Relaxed surfaces of Sc3Al (P63/mmc)

Miller indices refer to the conventional cell with roughly a = 6.3 Å, c = 5.1 Å. A slab's termination, or an adsorbate's site, needn't be the most stable one. Unless it was free, the lattice is the bulk crystal's, which may come from another functional.

A (10-10) slab (4 Al and 12 Sc atoms, net moment 7.1 μB), relaxed in r2SCAN:
16
Lattice="5.0755 0 0 0 6.301 0 0 0 23.9442" pbc="T T F"
Sc 1.269 1.601 7.477
Sc 1.269 4.7 7.477
Al 3.807 0 8.37
Sc 3.807 3.15 8.407
Sc 1.269 0 10.052
Al 1.269 3.15 10.129
Sc 3.807 1.617 11.036
Sc 3.807 4.684 11.036
Sc 1.269 1.617 12.908
Sc 1.269 4.684 12.908
Al 3.807 3.15 13.815
Sc 3.807 0 13.893
Sc 1.269 3.15 15.537
Al 1.269 0 15.574
Sc 3.807 1.601 16.468
Sc 3.807 4.7 16.468

A (10-10) slab with Sc8 beyond the crystal's formula (6 Al and 26 Sc atoms, net moment 7.1 μB), relaxed in r2SCAN:
32
Lattice="5.0755 0 0 0 12.602 0 0 0 24.0957" pbc="T T F"
Sc 1.269 9.458 7.174
Sc 1.269 0.123 7.405
Sc 1.269 6.177 7.39
Al 1.269 3.173 7.763
Sc 3.807 1.688 8.435
Sc 3.807 7.873 8.427
Sc 3.807 11.042 8.379
Sc 3.807 4.662 8.506
Sc 1.269 7.924 10.079
Sc 1.269 10.965 10.105
Sc 1.269 1.628 10.281
Sc 1.269 4.72 10.304
Al 3.807 9.444 11.063
Sc 3.807 0.001 11.155
Al 3.807 3.172 11.179
Sc 3.807 6.337 11.267
Sc 1.269 9.416 12.829
Sc 1.269 3.15 12.94
Al 1.269 12.58 12.917
Al 1.269 6.309 13.033
Sc 3.807 1.523 13.815
Sc 3.807 11.033 13.791
Sc 3.807 4.787 13.991
Sc 3.807 7.828 14.017
Sc 1.269 11.09 15.59
Sc 1.269 1.462 15.66
Sc 1.269 4.711 15.716
Sc 1.269 7.879 15.669
Al 3.807 12.58 16.333
Sc 3.807 3.027 16.691
Sc 3.807 9.575 16.706
Sc 3.807 6.295 16.922

A (10-10) slab (4 Al and 12 Sc atoms, net moment 4.1 μB), relaxed in r2SCAN:
16
Lattice="5.0755 0 0 0 6.301 0 0 0 24.0957" pbc="T T F"
Sc 1.269 0 7.396
Al 1.269 3.15 7.721
Sc 3.807 1.616 8.391
Sc 3.807 4.685 8.391
Sc 1.269 1.607 10.239
Sc 1.269 4.694 10.239
Al 3.807 3.15 11.127
Sc 3.807 0 11.191
Sc 1.269 3.15 12.904
Al 1.269 0 12.969
Sc 3.807 1.544 13.856
Sc 3.807 4.757 13.856
Sc 1.269 1.534 15.705
Sc 1.269 4.767 15.705
Al 3.807 0 16.375
Sc 3.807 3.15 16.7

A (10-10) slab with Sc8 beyond the crystal's formula (6 Al and 26 Sc atoms, net moment 7.8 μB), relaxed in r2SCAN:
32
Lattice="6.301 0 0 0 10.1509 0 0 0 23.9442" pbc="T T F"
Sc 1.566 3.654 7.422
Sc 4.735 3.654 7.422
Sc 1.583 9.062 7.403
Sc 4.718 9.062 7.403
Sc 0 6.341 8.04
Sc 3.15 6.341 8.348
Al 0 1.289 8.425
Sc 3.15 1.273 8.487
Sc 0 3.831 10.05
Sc 0 8.865 10.012
Al 3.15 3.79 10.123
Al 3.15 8.902 10.101
Sc 1.619 6.349 11.023
Sc 4.682 6.349 11.023
Sc 1.608 1.263 11.064
Sc 4.693 1.263 11.064
Sc 1.619 3.802 12.921
Sc 4.682 3.802 12.921
Sc 1.608 8.888 12.88
Sc 4.693 8.888 12.88
Al 3.15 1.249 13.843
Al 3.15 6.36 13.821
Sc 0 1.286 13.933
Sc 0 6.32 13.894
Al 0 8.862 15.519
Sc 3.15 8.878 15.458
Sc 3.15 3.81 15.596
Sc 0 3.81 15.904
Sc 1.583 1.089 16.542
Sc 4.718 1.089 16.542
Sc 1.566 6.497 16.522
Sc 4.735 6.497 16.522

A (10-10) slab with Al2Sc2 beyond the crystal's formula (12 Al and 32 Sc atoms, net moment 13.8 μB), relaxed in r2SCAN:
44
Lattice="6.301 0 0 0 10.1509 0 0 0 29.401" pbc="T T F"
Sc 1.598 3.806 7.608
Sc 4.703 3.806 7.608
Sc 3.15 1.153 8.362
Sc 3.15 6.462 8.358
Al 0 1.478 8.481
Al 0 6.135 8.476
Sc 0 8.882 9.746
Sc 0 3.807 10.224
Al 3.15 3.803 10.178
Al 3.15 8.884 10.235
Sc 1.611 1.236 11.014
Sc 4.69 1.236 11.014
Sc 1.613 6.378 11.006
Sc 4.688 6.378 11.006
Sc 1.636 3.802 12.937
Sc 4.665 3.802 12.937
Sc 1.584 8.885 12.869
Sc 4.717 8.885 12.869
Al 3.15 1.253 13.796
Sc 0 6.326 13.834
Al 3.15 6.359 13.778
Sc 0 1.285 13.868
Sc 3.15 8.866 15.533
Al 0 3.792 15.623
Sc 3.15 3.825 15.567
Al 0 8.898 15.605
Sc 1.566 1.266 16.532
Sc 4.735 1.266 16.532
Sc 1.514 6.349 16.464
Sc 4.787 6.349 16.464
Sc 1.537 3.773 18.395
Sc 4.764 3.773 18.395
Sc 1.539 8.915 18.387
Sc 4.762 8.915 18.387
Al 0 1.267 19.166
Al 0 6.348 19.223
Sc 3.15 6.344 19.178
Sc 3.15 1.269 19.655
Al 3.15 4.016 20.925
Al 3.15 8.673 20.92
Sc 0 3.688 21.043
Sc 0 8.998 21.039
Sc 1.553 6.345 21.793
Sc 4.748 6.345 21.793

A (10-10) slab with Sc2 beyond the crystal's formula (8 Al and 26 Sc atoms, net moment 14.6 μB), relaxed in r2SCAN:
34
Lattice="6.301 0 0 0 10.1509 0 0 0 27.5316" pbc="T T F"
Sc 3.15 1.267 7.697
Sc 0 3.588 9.029
Sc 0 9.104 9.015
Al 3.15 3.74 9.334
Al 3.15 8.947 9.325
Sc 1.603 6.339 10.041
Sc 4.698 6.339 10.041
Sc 1.661 1.27 10.245
Sc 4.64 1.27 10.245
Sc 1.607 3.839 11.944
Sc 4.694 3.839 11.944
Sc 1.602 8.847 11.932
Sc 4.699 8.847 11.932
Al 3.15 6.338 12.8
Al 3.15 1.279 12.917
Sc 0 6.332 12.906
Sc 0 1.275 12.953
Sc 3.15 3.819 14.626
Al 0 8.872 14.615
Sc 3.15 8.876 14.578
Al 0 3.813 14.732
Sc 1.549 1.304 15.599
Sc 4.752 1.304 15.599
Sc 1.543 6.312 15.587
Sc 4.758 6.312 15.587
Sc 1.49 8.881 17.286
Sc 4.811 8.881 17.286
Sc 1.547 3.812 17.491
Sc 4.754 3.812 17.491
Al 0 1.204 18.206
Al 0 6.411 18.198
Sc 3.15 1.046 18.517
Sc 3.15 6.563 18.503
Sc 0 8.884 19.835

A (10-10) slab with Al3Sc beyond the crystal's formula (10 Al and 22 Sc atoms, net moment 15.8 μB), relaxed in r2SCAN:
32
Lattice="5.0755 0 0 0 12.602 0 0 0 23.9442" pbc="T T F"
Sc 1.269 1.445 7.462
Sc 1.269 4.662 7.498
Sc 1.269 8.009 7.482
Al 1.269 10.913 7.77
Al 3.807 6.328 8.314
Al 3.807 0.033 8.427
Sc 3.807 3.084 8.356
Sc 3.807 9.571 8.397
Sc 1.269 6.324 10.025
Al 1.269 3.122 10.078
Sc 1.269 12.578 10.099
Al 1.269 9.443 10.215
Sc 3.807 1.611 11.009
Sc 3.807 4.686 10.991
Sc 3.807 7.912 11.026
Sc 3.807 10.967 11.12
Sc 1.269 1.635 12.824
Sc 1.269 4.69 12.919
Sc 1.269 10.991 12.935
Sc 1.269 7.916 12.953
Al 3.807 3.159 13.729
Sc 3.807 0.024 13.846
Sc 3.807 6.278 13.919
Al 3.807 9.48 13.866
Sc 1.269 3.031 15.547
Al 1.269 12.569 15.517
Al 1.269 6.274 15.63
Sc 1.269 9.518 15.588
Al 3.807 1.689 16.174
Sc 3.807 7.94 16.446
Sc 3.807 4.593 16.463
Sc 3.807 11.157 16.482

A (10-10) slab with Sc4 beyond the crystal's formula (10 Al and 34 Sc atoms, net moment 20.6 μB), relaxed in r2SCAN:
44
Lattice="6.301 0 0 0 10.1509 0 0 0 29.5525" pbc="T T F"
Sc 0 3.807 7.515
Al 3.15 3.808 7.728
Sc 1.61 1.276 8.419
Sc 4.691 1.276 8.419
Sc 1.609 6.338 8.418
Sc 4.692 6.338 8.418
Sc 1.621 3.807 10.273
Sc 4.68 3.807 10.273
Sc 1.588 8.883 10.27
Sc 4.713 8.883 10.27
Al 3.15 1.25 11.104
Al 3.15 6.365 11.101
Sc 0 1.278 11.192
Sc 0 6.337 11.191
Sc 3.15 3.809 12.921
Al 0 8.884 12.94
Sc 3.15 8.881 12.904
Al 0 3.806 12.977
Sc 1.531 1.264 13.839
Sc 4.77 1.264 13.839
Sc 1.531 6.35 13.842
Sc 4.77 6.35 13.842
Sc 1.531 3.801 15.711
Sc 4.77 3.801 15.711
Sc 1.531 8.887 15.713
Sc 4.77 8.887 15.713
Al 0 1.267 16.612
Sc 3.15 1.27 16.649
Al 0 6.345 16.576
Sc 3.15 6.342 16.632
Sc 0 3.814 18.361
Sc 0 8.873 18.36
Al 3.15 8.901 18.448
Al 3.15 3.786 18.451
Sc 1.588 1.268 19.282
Sc 4.713 1.268 19.282
Sc 1.621 6.344 19.279
Sc 4.68 6.344 19.279
Sc 1.609 3.813 21.134
Sc 4.692 3.813 21.134
Sc 1.61 8.875 21.134
Sc 4.691 8.875 21.134
Al 3.15 6.343 21.825
Sc 0 6.344 22.037

A (10-10) slab with AlSc beyond the crystal's formula (8 Al and 22 Sc atoms, net moment 15.6 μB), relaxed in r2SCAN:
30
Lattice="8.0909 0 0 1.7232 7.9053 0 0 0 23.9442" pbc="T T F"
Sc 6.938 3.99 7.499
Sc 2.103 0.031 7.554
Sc 4.502 2.013 7.638
Al 7.378 1.204 8.401
Sc 1.727 3.25 8.386
Al 4.314 4.961 8.383
Sc 6.919 6.971 8.388
Sc 2.371 6.809 9.908
Al 3.277 1 10.119
Sc 5.797 3.033 10.132
Al 8.142 4.937 10.246
Sc 5.395 6.027 10.942
Sc 0.524 2.009 11.026
Sc 2.945 3.913 11.043
Sc 6.044 0.059 11.142
Sc 3.77 7.846 12.803
Sc 6.869 3.992 12.901
Sc 9.29 5.896 12.918
Sc 4.419 1.878 13.002
Al 1.672 2.968 13.698
Sc 4.017 4.872 13.812
Al 6.537 6.905 13.825
Sc 7.444 1.096 14.036
Al 2.437 6.701 15.543
Sc 2.895 0.935 15.556
Al 5.5 2.944 15.561
Sc 8.087 4.655 15.558
Sc 5.312 5.892 16.306
Sc 2.876 3.915 16.445
Sc 7.711 7.874 16.39

A (10-10) slab with Al2Sc2 beyond the crystal's formula (10 Al and 26 Sc atoms, net moment 5.8 μB), relaxed in r2SCAN:
36
Lattice="6.301 0 0 0 10.1509 0 0 0 27.6326" pbc="T T F"
Sc 3.15 1.272 7.549
Al 0 1.271 7.719
Sc 0 3.79 9.068
Sc 0 8.898 9.056
Al 3.15 3.746 9.42
Al 3.15 8.945 9.408
Sc 1.592 1.27 10.126
Sc 4.709 1.27 10.126
Sc 1.643 6.342 10.16
Sc 4.658 6.342 10.16
Sc 1.599 3.812 12.014
Sc 4.702 3.812 12.014
Sc 1.596 8.878 12
Sc 4.705 8.878 12
Al 3.15 1.272 12.928
Al 3.15 6.344 12.867
Sc 0 1.268 12.989
Sc 0 6.346 12.953
Sc 3.15 8.883 14.643
Sc 3.15 3.805 14.68
Al 0 8.879 14.704
Al 0 3.807 14.766
Sc 1.554 1.273 15.632
Sc 4.747 1.273 15.632
Sc 1.552 6.339 15.619
Sc 4.749 6.339 15.619
Sc 1.508 3.809 17.472
Sc 4.793 3.809 17.472
Sc 1.559 8.881 17.506
Sc 4.742 8.881 17.506
Al 0 1.206 18.225
Al 0 6.405 18.212
Sc 3.15 1.253 18.577
Sc 3.15 6.36 18.564
Al 3.15 8.88 19.914
Sc 0 8.879 20.083

A (10-10) slab with Sc8 beyond the crystal's formula (2 Al and 14 Sc atoms, net moment 3.1 μB), relaxed in r2SCAN:
16
Lattice="5.0755 0 0 0 6.301 0 0 0 24.0957" pbc="T T F"
Sc 1.269 3.15 7.227
Sc 1.269 0 7.436
Sc 3.807 1.599 8.464
Sc 3.807 4.702 8.464
Sc 1.269 1.628 10.166
Sc 1.269 4.673 10.166
Al 3.807 3.15 11.124
Sc 3.807 0 11.232
Sc 1.269 3.15 12.864
Al 1.269 0 12.971
Sc 3.807 1.523 13.93
Sc 3.807 4.778 13.93
Sc 1.269 1.552 15.632
Sc 1.269 4.749 15.632
Sc 3.807 3.15 16.66
Sc 3.807 0 16.869

A (10-10) slab with Al3Sc beyond the crystal's formula (10 Al and 22 Sc atoms, net moment 9.5 μB), relaxed in r2SCAN:
32
Lattice="5.0755 0 0 0 12.602 0 0 0 24.0957" pbc="T T F"
Sc 1.269 6.277 7.4
Al 1.269 9.394 7.712
Al 1.269 3.167 7.765
Al 1.269 0.047 7.867
Sc 3.807 11.004 8.235
Sc 3.807 1.603 8.286
Sc 3.807 4.659 8.432
Sc 3.807 7.935 8.387
Sc 1.269 7.896 10.225
Sc 1.269 10.953 10.248
Sc 1.269 1.646 10.334
Sc 1.269 4.703 10.282
Al 3.807 3.156 11.149
Al 3.807 9.449 11.101
Sc 3.807 6.32 11.197
Sc 3.807 12.58 11.154
Sc 1.269 3.173 12.942
Sc 1.269 9.432 12.899
Al 1.269 12.597 12.946
Al 1.269 6.304 12.995
Sc 3.807 1.505 13.762
Sc 3.807 4.8 13.848
Sc 3.807 11.049 13.813
Sc 3.807 7.857 13.87
Sc 1.269 7.818 15.708
Sc 1.269 11.094 15.664
Sc 1.269 1.547 15.809
Sc 1.269 4.748 15.86
Al 3.807 3.104 16.228
Al 3.807 12.586 16.331
Al 3.807 6.359 16.383
Sc 3.807 9.475 16.696
